Relaxed crystal structures

SnGe2 (I41/amd), relaxed in r2SCAN:
{"group": "I4_1/amd", "origin": 1, "cell": {"a": 4.225, "c": 18.021}, "sites": [["Sn", "4a", 0, 0, 0], ["Ge", "8e", 0, 0, 0.3372]]}

SnGe2 (Imma), relaxed in r2SCAN:
{"group": "Imma", "cell": {"a": 4.229, "b": 4.207, "c": 18.068}, "sites": [["Sn", "4e", 0, 0.25, 0.0498], ["Ge", "4e", 0, 0.25, 0.3638], ["Ge", "4e", 0, 0.25, 0.7122]]}

SnGe2 (P-3m1), relaxed in r2SCAN:
{"group": "P-3m1", "cell": {"a": 4.234, "c": 10.384}, "sites": [["Sn", "2d", "1/3", "2/3", 0.2924], ["Ge", "2d", "1/3", "2/3", 0.0364], ["Ge", "2c", 0, 0, 0.382]]}

Ge2Si (I4/mmm), relaxed in r2SCAN:
{"group": "I4/mmm", "cell": {"a": 6.839, "c": 11.853}, "sites": [["Si", "8h", 0.1737, 0.1737, 0], ["Ge", "16m", 0.1814, 0.1814, 0.3365]]}

SnGe2 (Cmcm), relaxed in r2SCAN:
{"group": "Cmcm", "cell": {"a": 12.658, "b": 7.273, "c": 6.924}, "sites": [["Sn", "8f", 0, 0.311, 0.047], ["Ge", "16h", 0.3217, 0.3439, 0.0696]]}

SnGe2 (Pmma), relaxed in r2SCAN:
{"group": "Pmma", "cell": {"a": 4.206, "b": 4.23, "c": 18.068}, "sites": [["Sn", "2f", 0.25, 0.5, 0.1245], ["Sn", "2f", 0.25, 0.5, 0.7759], ["Ge", "2e", 0.25, 0, 0.038], ["Ge", "2e", 0.25, 0, 0.6896], ["Ge", "2e", 0.25, 0, 0.3863], ["Ge", "2f", 0.25, 0.5, 0.462]]}
